Relaxed structures from a DFT study of an O vacancy in amorphous In-Ga-Zn oxide (In:Ga:Zn = 5:1:3)

They can include metastable forms and reference structures, such as a clean host or a free molecule. Learned potentials proposed many of the starting structures, and made any amorphous part.

A periodic cell (Ga8In40O95Zn24, charge +2), relaxed in HSE06:
167
Lattice="12.8931 0 0 0 12.8931 0 0 0 12.8931" pbc="T T T"
O 7.641 3.077 0.121
O 5.65 7.906 0.343
O 7.289 10.642 0.273
Zn 9.238 1.889 0.354
O 11.954 8.387 0.62
In 6.235 1.599 0.851
O 4.243 2.521 0.896
In 1.444 4.599 0.89
O 9.022 8.466 0.917
O 12.463 3.05 1.008
O 3.325 5.625 1.088
In 3.721 7.645 1.237
O 8.242 0.625 1.415
O 9.818 5.693 1.473
Zn 0.414 7.388 1.5
Zn 1.008 11.728 1.546
O 6.198 5.325 1.588
Zn 7.093 8.866 1.575
Zn 4.513 11.198 1.626
O 1.218 0.762 1.66
In 10.812 9.795 1.73
In 8.073 4.343 1.753
O 5.535 12.812 1.834
O 9.667 2.925 2.025
Zn 2.88 1.675 2.069
In 7.501 11.65 2.153
Ga 12.602 1.641 2.262
In 4.483 4.183 2.258
Ga 9.368 7.267 2.31
O 12.81 5.66 2.36
O 1.944 8.051 2.427
O 2.374 3.547 2.475
In 11.21 4.276 2.475
O 2.714 11.14 2.515
O 5.923 10.117 2.572
O 12.566 10.735 2.587
O 11.257 0.498 2.724
O 6.215 2.695 2.838
O 9.356 10.723 2.874
O 7.751 7.732 3.078
O 4.506 7.605 3.213
In 9.2 1.199 3.335
O 10.682 8.034 3.336
In 6.227 6.431 3.492
In 1.352 9.787 3.595
Zn 5.684 0.83 3.695
O 12.506 2.87 3.677
O 3.69 1.214 3.822
O 7.857 5.072 3.76
Zn 1.266 3.969 3.937
O 7.409 12.864 3.932
O 4.938 4.909 4.264
O 10.721 5.166 4.341
In 2.642 7.176 4.311
In 11.621 11.937 4.258
In 3.015 12.19 4.314
In 12.216 6.616 4.449
Zn 9.492 9.34 4.426
In 5.189 9.439 4.388
O 8.778 2.601 4.835
In 6.826 3.43 4.769
O 1.267 5.663 4.805
O 0.481 8.338 4.753
O 3.09 9.224 4.907
O 1.08 11.526 4.86
O 9.828 0.028 5.041
O 4.83 11.445 4.986
Zn 8.918 5.923 5.121
O 7.62 9.942 5.138
O 11.007 10.265 5.345
Zn 12.815 2.271 5.568
Zn 10.165 3.686 5.58
O 5.946 7.769 5.631
In 8.119 11.857 5.613
O 1.69 3.006 5.664
O 5.706 1.874 5.843
In 3.603 2.202 5.757
O 12.246 0.448 5.916
O 8.955 7.68 5.978
O 2.949 0.188 6.346
O 3.19 6.752 6.333
O 6.81 4.796 6.375
In 5.052 5.878 6.399
Ga 7.422 8.625 6.399
In 12.331 9.119 6.421
Zn 2.053 4.938 6.545
O 11.903 6.981 6.569
O 11.434 2.849 6.831
Zn 2.93 8.666 6.805
In 0.978 12.452 6.788
In 10.327 0.909 6.882
O 3.857 3.972 6.902
O 9.526 5.028 6.855
In 4.643 11.925 7.008
O 6.71 12.201 7.152
O 9.324 11.827 7.51
O 8.675 2.009 7.717
In 10.024 6.982 7.671
O 3.979 10.075 7.716
O 12.808 10.925 7.712
In 6.604 1.377 7.768
O 1.205 8.539 7.764
In 7.96 4.381 8.044
O 0.891 5.017 8.149
O 7.371 9.289 8.112
Zn 11.884 4.135 8.166
O 11.06 8.789 8.274
In 0.061 6.929 8.491
O 4.704 0.53 8.565
O 1.252 0.631 8.599
Ga 4.644 3.995 8.578
O 5.092 5.775 8.558
In 10.752 10.813 8.583
O 6.281 3.212 8.883
In 7.641 11.301 8.915
O 11.025 0.608 9.008
O 11.248 5.752 9.05
O 8.388 6.39 8.99
Zn 3.006 1.142 9.238
In 0.901 9.932 9.307
Ga 12.697 1.229 9.469
Zn 7.217 7.905 9.49
Ga 4.411 9.861 9.457
O 7.401 0.43 9.647
O 3.333 3.165 9.597
In 9.152 1.533 9.761
O 12.652 3.055 9.804
O 8.701 3.617 9.994
In 1.593 4.269 9.996
O 5.723 11.053 10.124
Zn 4.373 6.447 10.2
O 5.12 8.301 10.187
O 2.717 10.225 10.234
O 12.095 10.682 10.344
O 9.387 11.303 10.26
Zn 5.512 0.226 10.447
O 2.441 6.163 10.354
O 0.313 8.108 10.409
In 9.683 5.458 10.546
In 6.883 3.695 11.132
O 7.757 8.885 11.092
O 3.184 0.841 11.171
O 12.75 0.75 11.326
O 5.072 4.774 11.399
In 11.061 12.282 11.388
Ga 1.496 7.175 11.52
O 10.383 7.287 11.455
O 5.766 1.824 11.582
In 11.565 8.987 11.553
O 10.185 1.359 11.656
In 3.817 2.816 11.76
O 7.794 5.737 11.797
Zn 1.64 0.155 11.916
In 12.026 2.808 11.887
O 10.916 4.505 11.931
In 5.922 9.593 11.889
O 1.733 3.519 11.963
Zn 8.753 10.418 11.959
Ga 2.627 10.153 12.103
Zn 8.554 7.493 12.214
O 2.472 8.354 12.519
O 1.296 11.289 12.578
Zn 6 6.033 12.676
O 0.494 6.169 12.68
O 4.265 10.514 12.744
O 10.607 10.688 12.651
Zn 11.324 6.185 12.865

A periodic cell (Ga8In40O95Zn24, charge +2), relaxed in r2SCAN:
167
Lattice="12.8931 0 0 0 12.8931 0 0 0 12.8931" pbc="T T T"
O 4.126 9.982 0.2
Zn 9.228 1.801 0.322
O 7.275 10.659 0.326
O 5.781 7.84 0.491
O 11.939 8.43 0.61
In 1.561 4.72 0.688
In 6.193 1.595 0.836
O 4.207 2.495 0.781
O 12.455 3.021 0.944
In 8.434 4.572 0.911
O 3.476 5.75 1.009
In 3.732 7.842 1.221
O 8.193 0.662 1.445
O 1.2 0.755 1.43
O 10.067 5.802 1.446
Zn 0.532 7.634 1.426
O 8.819 8.274 1.386
Zn 0.961 11.688 1.545
O 6.423 5.205 1.555
Zn 7.082 8.994 1.593
Zn 4.468 11.161 1.721
O 9.662 3.025 1.848
O 0.006 5.751 1.755
In 10.771 9.784 1.798
O 5.497 12.758 1.812
Zn 2.819 1.735 1.974
In 4.53 4.153 2.131
Ga 12.599 1.63 2.172
In 7.484 11.709 2.232
In 11.352 4.29 2.346
O 2.403 3.643 2.357
O 1.976 8.197 2.497
Ga 9.527 7.058 2.647
O 12.514 10.781 2.615
O 2.671 11.221 2.551
O 11.215 0.554 2.681
O 5.965 10.102 2.679
O 6.04 2.633 2.813
O 9.288 10.725 2.926
In 6.139 6.512 3.201
O 4.505 7.714 3.238
In 9.145 1.394 3.298
O 10.71 8.152 3.49
O 12.588 2.877 3.589
O 8.107 6.459 3.644
Zn 5.555 0.819 3.702
O 3.598 1.327 3.736
In 1.318 9.9 3.693
Zn 1.31 4.033 3.839
O 7.333 0.098 3.962
O 10.834 5.257 4.137
O 5.09 4.955 4.158
In 2.569 7.277 4.336
In 11.603 12.081 4.304
In 2.932 12.328 4.336
In 5.162 9.543 4.544
O 8.701 3 4.599
In 12.149 6.761 4.596
Zn 9.47 9.47 4.571
In 6.672 3.443 4.678
O 1.158 5.75 4.658
O 0.465 8.44 4.84
O 0.994 11.637 4.889
O 9.745 0.236 5.016
O 3.067 9.289 4.989
O 4.73 11.545 5.058
O 7.541 10.051 5.19
Zn 10.149 3.974 5.446
O 10.951 10.416 5.391
Zn 8.393 6.126 5.499
Zn 12.815 2.388 5.565
O 1.654 3.205 5.617
In 3.539 2.303 5.738
O 5.969 7.858 5.7
In 8.032 12.009 5.665
O 5.657 1.951 5.804
O 12.229 0.581 5.915
O 8.914 7.916 6.131
O 6.91 4.95 6.207
O 2.907 0.386 6.258
O 3.126 6.759 6.31
In 5.057 5.982 6.364
Zn 1.988 5.019 6.545
In 12.291 9.277 6.495
O 11.841 7.117 6.647
Ga 7.349 8.815 6.55
O 11.361 3.055 6.722
O 3.879 4.091 6.815
O 9.496 5.186 6.841
In 10.326 1.077 6.856
Zn 2.925 8.689 6.889
In 0.972 12.546 6.898
In 4.341 11.848 7.16
O 6.533 12.175 7.176
O 9.228 11.971 7.519
O 8.558 2.098 7.636
In 6.458 1.357 7.742
O 1.181 8.693 7.747
O 4.368 9.754 7.691
O 12.584 11.061 7.696
In 9.972 7.118 7.788
In 7.963 4.332 7.995
Zn 11.854 4.264 8.136
O 0.842 5.131 8.157
O 7.426 9.363 8.288
O 2.362 11.653 8.323
O 1.102 1.223 8.364
O 10.983 8.883 8.399
Ga 4.541 4.066 8.544
O 5.173 5.808 8.482
In 0.041 7.071 8.533
O 4.614 0.557 8.601
In 10.682 10.932 8.606
O 6.203 3.245 8.785
O 10.967 0.771 8.947
In 7.567 11.391 8.927
O 11.199 5.843 9.091
O 8.328 6.396 9.064
Zn 2.74 0.599 9.202
In 1.055 10.237 9.226
Ga 12.619 1.441 9.451
Ga 4.457 9.72 9.494
O 7.305 0.5 9.642
O 3.285 3.325 9.628
Zn 7.262 7.927 9.627
In 9.103 1.534 9.718
O 12.489 3.257 9.866
O 8.656 3.64 9.966
In 1.512 4.415 10.096
O 2.586 6.288 10.214
Zn 4.509 6.404 10.192
O 5.288 8.229 10.299
O 0.331 8.259 10.336
O 5.656 11.013 10.268
O 9.347 11.448 10.287
Zn 5.355 0.141 10.423
O 2.818 9.814 10.393
O 12.131 10.802 10.361
In 9.647 5.517 10.583
In 6.746 3.488 10.944
O 3.083 0.627 11.125
O 12.728 0.837 11.278
O 5.215 4.857 11.346
Ga 1.505 7.216 11.326
O 7.844 8.869 11.259
In 11.095 12.311 11.437
O 5.647 1.717 11.528
O 10.424 7.327 11.537
In 11.601 9.053 11.495
O 10.151 1.347 11.627
In 3.701 2.615 11.614
In 11.88 2.874 11.875
O 0.481 5.809 11.948
Zn 8.714 10.531 11.927
O 1.759 3.383 11.961
In 5.925 9.547 11.961
Zn 1.523 0.275 12.121
O 10.623 4.476 12.111
O 7.971 5.794 12.091
Ga 2.518 10.022 12.192
Zn 8.713 7.592 12.459
O 1.281 11.275 12.583
Zn 6.004 6.022 12.673
O 2.068 8.255 12.723
O 10.543 10.682 12.69
O 7.614 2.937 12.79
Zn 11.546 6.167 12.823

A periodic cell (Ga8In40O95Zn24, charge +2), relaxed in HSE06:
167
Lattice="12.8931 0 0 0 12.8931 0 0 0 12.8931" pbc="T T T"
O 4.135 9.975 0.205
Zn 9.209 1.79 0.322
O 7.264 10.67 0.332
O 5.783 7.846 0.512
O 11.98 8.519 0.633
In 1.597 4.73 0.665
In 6.184 1.599 0.841
O 4.205 2.491 0.776
O 12.399 2.981 0.927
In 8.434 4.557 0.906
O 3.48 5.754 1.024
In 3.736 7.837 1.227
O 1.19 0.758 1.449
Zn 0.539 7.633 1.413
O 8.833 8.286 1.39
O 8.18 0.67 1.465
O 6.429 5.188 1.546
O 10.049 5.784 1.456
O 12.877 5.738 1.632
Zn 7.095 9.012 1.591
Zn 0.985 11.69 1.571
Zn 4.477 11.152 1.733
O 9.65 3.023 1.842
In 10.786 9.818 1.804
O 5.501 12.76 1.806
Zn 2.813 1.741 1.991
In 4.531 4.146 2.118
Ga 12.581 1.622 2.171
In 7.481 11.717 2.239
O 2.407 3.655 2.345
In 11.343 4.282 2.328
O 1.976 8.201 2.497
Ga 9.523 7.062 2.638
O 12.52 10.804 2.644
O 2.682 11.214 2.584
O 11.204 0.562 2.719
O 5.974 10.103 2.706
O 6.023 2.635 2.812
O 9.285 10.731 2.901
In 6.131 6.487 3.169
O 4.511 7.697 3.237
In 9.136 1.399 3.306
O 10.704 8.141 3.495
O 12.593 2.882 3.568
O 8.083 6.514 3.643
Zn 5.555 0.828 3.686
In 1.311 9.899 3.709
O 3.589 1.307 3.753
Zn 1.312 4.032 3.833
O 7.33 0.093 3.968
O 5.099 4.947 4.137
O 10.868 5.24 4.124
In 2.558 7.275 4.325
In 11.604 12.094 4.324
In 2.941 12.315 4.363
In 5.139 9.518 4.541
O 8.677 3.015 4.576
O 1.143 5.766 4.612
In 12.135 6.765 4.608
Zn 9.48 9.488 4.557
In 6.655 3.439 4.68
O 0.443 8.446 4.838
O 1.014 11.632 4.909
O 9.735 0.258 5.036
O 3.054 9.26 4.985
O 4.709 11.499 5.093
O 7.593 10.068 5.208
Zn 10.132 3.986 5.44
O 10.967 10.421 5.381
Zn 12.803 2.395 5.548
Zn 8.341 6.148 5.501
O 1.655 3.208 5.608
In 3.528 2.29 5.749
O 5.952 7.895 5.736
In 8.037 12.023 5.673
O 5.647 1.963 5.813
O 12.234 0.58 5.92
O 6.883 4.948 6.203
O 8.892 7.905 6.161
O 2.913 0.38 6.275
O 3.125 6.741 6.283
In 5.052 5.99 6.361
In 12.283 9.272 6.494
Zn 1.991 5.01 6.554
O 11.839 7.109 6.646
Ga 7.353 8.84 6.558
O 11.354 3.062 6.714
O 3.87 4.076 6.818
O 9.455 5.185 6.828
In 10.33 1.087 6.864
Zn 2.919 8.676 6.891
In 0.966 12.532 6.902
In 4.345 11.837 7.171
O 6.544 12.194 7.175
O 9.245 11.967 7.524
O 8.549 2.104 7.634
In 6.453 1.362 7.74
O 1.166 8.682 7.747
O 4.343 9.761 7.718
O 12.574 11.05 7.699
In 9.969 7.096 7.774
In 7.943 4.339 7.994
Zn 11.88 4.253 8.148
O 0.847 5.147 8.178
O 7.425 9.395 8.293
O 2.343 11.634 8.317
O 1.094 1.191 8.37
O 10.976 8.868 8.363
Ga 4.537 4.066 8.541
O 5.174 5.8 8.458
In 0.019 7.073 8.535
O 4.62 0.534 8.605
In 10.675 10.897 8.599
O 6.196 3.24 8.779
O 10.952 0.822 8.944
In 7.584 11.411 8.914
O 11.186 5.838 9.079
O 8.34 6.409 9.075
Zn 2.736 0.554 9.2
In 1.047 10.222 9.216
Ga 12.619 1.442 9.45
Ga 4.457 9.729 9.515
O 7.321 0.507 9.635
Zn 7.292 7.963 9.634
In 9.095 1.567 9.706
O 3.296 3.359 9.661
O 12.518 3.25 9.881
O 8.626 3.654 9.962
In 1.525 4.445 10.127
O 2.617 6.309 10.191
Zn 4.538 6.414 10.172
O 5.3 8.246 10.312
O 0.332 8.26 10.331
O 5.664 11.009 10.286
O 9.348 11.425 10.273
Zn 5.385 0.134 10.417
O 2.809 9.824 10.4
O 12.123 10.786 10.359
In 9.644 5.529 10.581
In 6.724 3.48 10.941
O 3.042 0.613 11.124
O 12.697 0.818 11.267
O 5.277 4.908 11.327
Ga 1.538 7.233 11.294
O 7.855 8.86 11.292
In 11.066 12.303 11.404
O 5.631 1.716 11.527
In 11.633 9.062 11.53
O 10.127 1.337 11.617
In 3.675 2.563 11.613
O 10.484 7.32 11.56
In 11.856 2.846 11.862
O 0.539 5.793 11.875
Zn 8.714 10.529 11.938
O 1.779 3.384 11.975
In 5.934 9.543 11.971
Zn 1.485 0.247 12.12
O 10.636 4.466 12.07
O 8.018 5.803 12.111
Ga 2.529 10.017 12.2
Zn 8.77 7.591 12.475
O 1.295 11.26 12.612
Zn 6.059 6.045 12.67
O 2.088 8.243 12.715
O 10.541 10.703 12.685
O 7.596 2.934 12.784
Zn 11.592 6.1 12.783

A periodic cell (Ga8In40O95Zn24), relaxed in r2SCAN:
167
Lattice="12.8931 0 0 0 12.8931 0 0 0 12.8931" pbc="T T T"
O 7.606 3.085 0.127
O 5.524 7.925 0.226
O 7.267 10.592 0.244
Zn 9.256 1.961 0.32
O 4.184 2.574 0.838
In 6.203 1.69 0.874
In 1.41 4.626 0.874
O 12.524 2.965 1.048
O 3.317 5.651 0.978
In 3.619 7.691 1.174
O 8.255 0.685 1.404
In 8.188 4.711 1.389
O 11.481 8.255 1.438
O 10.099 5.733 1.528
O 8.259 7.744 1.454
Zn 6.808 8.946 1.496
In 11.022 10.357 1.452
Zn 1.141 11.79 1.494
O 6.142 5.389 1.594
Zn 4.515 11.259 1.645
Zn 0.265 7.338 1.744
O 5.539 12.866 1.813
O 9.59 3.04 1.997
O 1.308 0.707 2.14
Zn 2.886 1.779 2.062
Ga 9.947 7.474 2.137
In 7.498 11.722 2.083
In 4.437 4.239 2.238
Ga 12.628 1.626 2.364
O 0.034 5.49 2.434
O 2.366 3.631 2.503
O 1.933 7.899 2.522
O 2.753 11.085 2.521
In 11.23 4.214 2.571
O 5.98 10.229 2.629
O 9.317 10.619 2.602
O 12.71 10.835 2.577
O 11.238 0.48 2.697
O 6.07 2.818 2.916
O 4.673 7.863 3.012
In 9.238 1.26 3.297
In 6.189 6.53 3.441
In 1.424 9.715 3.625
O 7.867 5.351 3.654
Zn 5.683 0.89 3.759
O 3.748 1.306 3.761
O 12.474 2.857 3.768
O 7.396 0.007 3.911
Zn 1.165 4.106 3.907
O 10.115 7.72 3.922
O 4.538 5.351 4.175
In 2.862 12.361 4.232
In 2.907 6.945 4.278
Zn 9.492 9.546 4.27
In 11.748 12.035 4.316
In 5.095 9.543 4.421
O 10.793 5.15 4.481
In 7.001 3.493 4.702
In 12.203 6.636 4.742
O 0.167 8.479 4.658
O 8.904 2.701 4.822
O 1.237 5.77 4.908
Zn 9.109 6.255 4.859
O 3.048 9.025 4.887
O 1.065 11.436 4.944
O 9.807 0.062 4.987
O 4.612 11.469 5.011
O 7.684 9.914 5.105
O 10.899 10.388 5.27
O 5.987 7.76 5.441
O 1.744 3.165 5.598
In 8.058 11.898 5.628
O 5.784 1.966 5.733
Zn 0.046 2.339 5.738
In 3.646 2.294 5.702
Zn 10.181 3.796 5.735
O 12.285 0.513 5.878
O 2.889 0.389 6.183
O 6.88 4.806 6.326
O 8.729 7.438 6.315
O 3.213 6.731 6.431
Ga 7.381 8.639 6.412
In 12.281 9.333 6.387
In 5.115 5.916 6.454
Zn 2.075 4.952 6.59
In 10.284 1.009 6.802
O 11.772 7.273 6.778
Zn 2.867 8.629 6.814
O 11.475 2.864 6.891
O 3.931 4.024 6.878
In 0.995 12.507 6.886
In 4.316 11.88 7.097
O 6.503 12.149 7.075
O 9.799 4.927 7.279
O 9.181 11.925 7.467
O 4.256 9.785 7.556
O 12.505 11.016 7.638
In 6.525 1.36 7.692
O 8.594 2.031 7.713
O 1.142 8.724 7.727
In 9.925 7.05 7.945
In 7.989 4.279 8.069
O 0.808 5.092 8.095
O 7.248 9.25 8.129
O 1.067 1.329 8.241
Zn 11.602 4.311 8.228
O 4.616 0.66 8.449
O 2.317 11.758 8.366
In 0.15 7.03 8.531
Ga 4.611 4.012 8.6
O 5.101 5.799 8.591
In 10.675 11.162 8.722
O 10.609 8.953 8.793
In 7.475 11.306 8.831
O 10.953 0.645 8.874
O 6.245 3.222 8.883
Zn 2.783 0.909 9.021
O 8.272 6.284 9.196
In 1.004 10.295 9.207
Ga 12.546 1.455 9.326
O 11.284 5.984 9.304
Ga 4.392 9.719 9.351
Zn 7.117 7.842 9.505
O 7.208 0.463 9.593
O 3.26 3.277 9.6
In 9.095 1.331 9.825
O 12.422 3.255 9.827
In 1.461 4.29 9.945
O 8.686 3.523 10.069
O 5.594 11.021 10.069
Zn 4.269 6.425 10.209
O 5.152 8.207 10.167
O 9.136 11.488 10.193
O 2.772 9.83 10.278
O 12.152 10.899 10.341
Zn 5.318 0.297 10.363
O 2.317 6.229 10.391
O 0.239 8.201 10.367
In 9.61 5.386 10.683
In 11.168 8.88 10.822
O 3.288 0.805 10.959
O 0.009 0.897 11.125
In 6.835 3.619 11.098
O 7.739 8.809 11.126
O 5.06 4.803 11.365
Ga 1.362 7.297 11.53
Zn 1.705 0.152 11.611
O 5.705 1.845 11.589
O 10.239 1.344 11.678
In 3.755 2.839 11.672
O 10.247 7.214 11.701
In 5.867 9.616 11.785
Zn 8.635 10.54 11.784
In 12 2.747 11.919
O 1.662 3.547 11.941
In 11.497 12.223 11.975
O 10.816 4.402 12.065
Ga 2.641 10.152 12.08
O 7.837 5.626 12.166
Zn 8.424 7.523 12.389
O 10.44 10.127 12.354
O 1.388 11.414 12.513
Zn 5.867 6.042 12.662
O 2.24 8.446 12.656
O 0.409 6.327 12.788
O 4.257 10.491 12.801
Zn 11.367 6.08 12.853

A periodic cell (Ga8In40O95Zn24), relaxed in HSE06:
167
Lattice="12.8931 0 0 0 12.8931 0 0 0 12.8931" pbc="T T T"
O 7.579 3.096 0.146
O 5.515 7.929 0.237
O 7.258 10.607 0.249
Zn 9.228 1.962 0.329
O 4.199 2.586 0.836
In 6.191 1.703 0.885
In 1.412 4.624 0.861
O 12.471 2.999 1.002
O 3.304 5.663 0.999
In 3.616 7.689 1.178
O 8.249 0.701 1.439
In 8.195 4.721 1.39
In 11.036 10.372 1.422
O 10.104 5.742 1.525
O 8.278 7.769 1.462
O 11.498 8.273 1.46
Zn 6.812 8.96 1.486
Zn 1.148 11.783 1.521
O 6.145 5.38 1.605
Zn 4.528 11.263 1.643
Zn 0.275 7.33 1.735
O 5.551 12.878 1.815
O 1.279 0.77 1.88
O 9.588 3.062 2
Zn 2.894 1.771 2.073
Ga 9.965 7.486 2.132
In 7.508 11.729 2.092
In 4.426 4.249 2.225
Ga 12.617 1.642 2.288
O 0.044 5.479 2.413
O 2.371 3.627 2.484
O 1.936 7.917 2.527
In 11.233 4.227 2.566
O 5.99 10.236 2.646
O 9.341 10.638 2.579
O 12.708 10.841 2.592
O 2.764 11.101 2.551
O 11.247 0.506 2.717
O 6.032 2.826 2.945
O 4.682 7.863 3.003
In 9.24 1.273 3.306
In 6.167 6.514 3.443
In 1.408 9.72 3.634
O 12.493 2.851 3.717
O 7.849 5.366 3.659
Zn 5.689 0.902 3.759
O 3.718 1.258 3.772
Zn 1.172 4.105 3.888
O 10.128 7.726 3.917
O 7.401 12.892 3.921
O 4.508 5.37 4.159
Zn 9.524 9.566 4.248
In 2.89 6.953 4.275
In 11.746 12.056 4.315
In 2.92 12.301 4.293
In 5.085 9.517 4.407
O 10.809 5.154 4.48
In 6.981 3.492 4.71
O 0.183 8.471 4.681
O 8.877 2.721 4.797
Zn 9.113 6.271 4.835
In 12.205 6.64 4.761
O 1.231 5.768 4.897
O 3.043 9.024 4.878
O 1.091 11.446 4.947
O 9.81 0.091 5
O 7.748 9.927 5.122
O 4.643 11.418 5.061
O 10.939 10.4 5.248
O 5.993 7.777 5.434
O 1.737 3.147 5.58
In 8.074 11.908 5.635
O 5.766 1.961 5.746
Zn 0.021 2.333 5.685
In 3.63 2.272 5.706
Zn 10.157 3.799 5.73
O 12.299 0.501 5.882
O 2.919 0.366 6.215
O 6.843 4.799 6.323
O 8.721 7.42 6.32
In 5.097 5.917 6.447
O 3.211 6.733 6.41
Ga 7.4 8.645 6.4
In 12.28 9.336 6.39
Zn 2.063 4.938 6.581
In 10.298 0.998 6.824
O 11.768 7.283 6.776
Zn 2.861 8.63 6.813
O 11.465 2.86 6.862
O 3.914 4.011 6.863
In 0.999 12.498 6.891
In 4.345 11.862 7.127
O 6.528 12.159 7.085
O 9.773 4.911 7.283
O 9.21 11.931 7.463
O 4.239 9.786 7.586
O 12.5 11.009 7.642
In 6.528 1.356 7.701
O 8.594 2.029 7.708
O 1.13 8.717 7.736
In 9.922 7.037 7.933
In 7.963 4.292 8.063
O 0.82 5.106 8.111
O 7.25 9.259 8.113
Zn 11.606 4.294 8.223
O 1.07 1.28 8.272
O 2.306 11.732 8.363
O 4.631 0.624 8.478
In 0.132 7.028 8.53
Ga 4.605 4.003 8.578
O 5.081 5.788 8.569
In 10.672 11.146 8.733
O 10.615 8.937 8.787
In 7.484 11.305 8.826
O 10.949 0.666 8.89
O 6.237 3.217 8.862
Zn 2.78 0.818 9.057
O 8.266 6.293 9.186
In 0.998 10.287 9.204
O 11.269 5.974 9.274
Ga 12.557 1.442 9.351
Ga 4.383 9.717 9.375
Zn 7.123 7.87 9.504
O 7.238 0.463 9.594
O 3.272 3.303 9.612
In 9.094 1.372 9.81
O 12.445 3.249 9.827
In 1.475 4.293 9.955
O 8.646 3.545 10.06
O 5.601 11.008 10.079
Zn 4.271 6.414 10.198
O 5.142 8.207 10.177
O 9.118 11.412 10.166
O 2.757 9.838 10.286
O 12.157 10.884 10.339
Zn 5.344 0.298 10.374
O 2.319 6.224 10.404
O 0.229 8.174 10.365
In 9.585 5.402 10.665
In 11.168 8.865 10.807
O 3.264 0.821 10.99
In 6.827 3.618 11.111
O 12.884 0.915 11.154
O 7.714 8.792 11.151
O 5.086 4.812 11.371
Ga 1.366 7.296 11.53
O 5.709 1.847 11.593
Zn 1.689 0.22 11.727
O 10.192 1.388 11.661
In 3.764 2.841 11.669
O 10.252 7.2 11.675
In 5.865 9.612 11.794
Zn 8.64 10.515 11.791
In 11.926 2.745 11.895
O 1.711 3.571 11.945
O 10.797 4.42 12.016
In 11.554 12.187 12.016
Ga 2.641 10.155 12.086
O 7.85 5.631 12.188
Zn 8.454 7.528 12.405
O 10.419 10.036 12.351
O 1.411 11.419 12.531
Zn 5.893 6.049 12.675
O 2.251 8.443 12.653
Zn 11.366 6.068 12.831
O 0.41 6.327 12.784
O 4.259 10.485 12.804
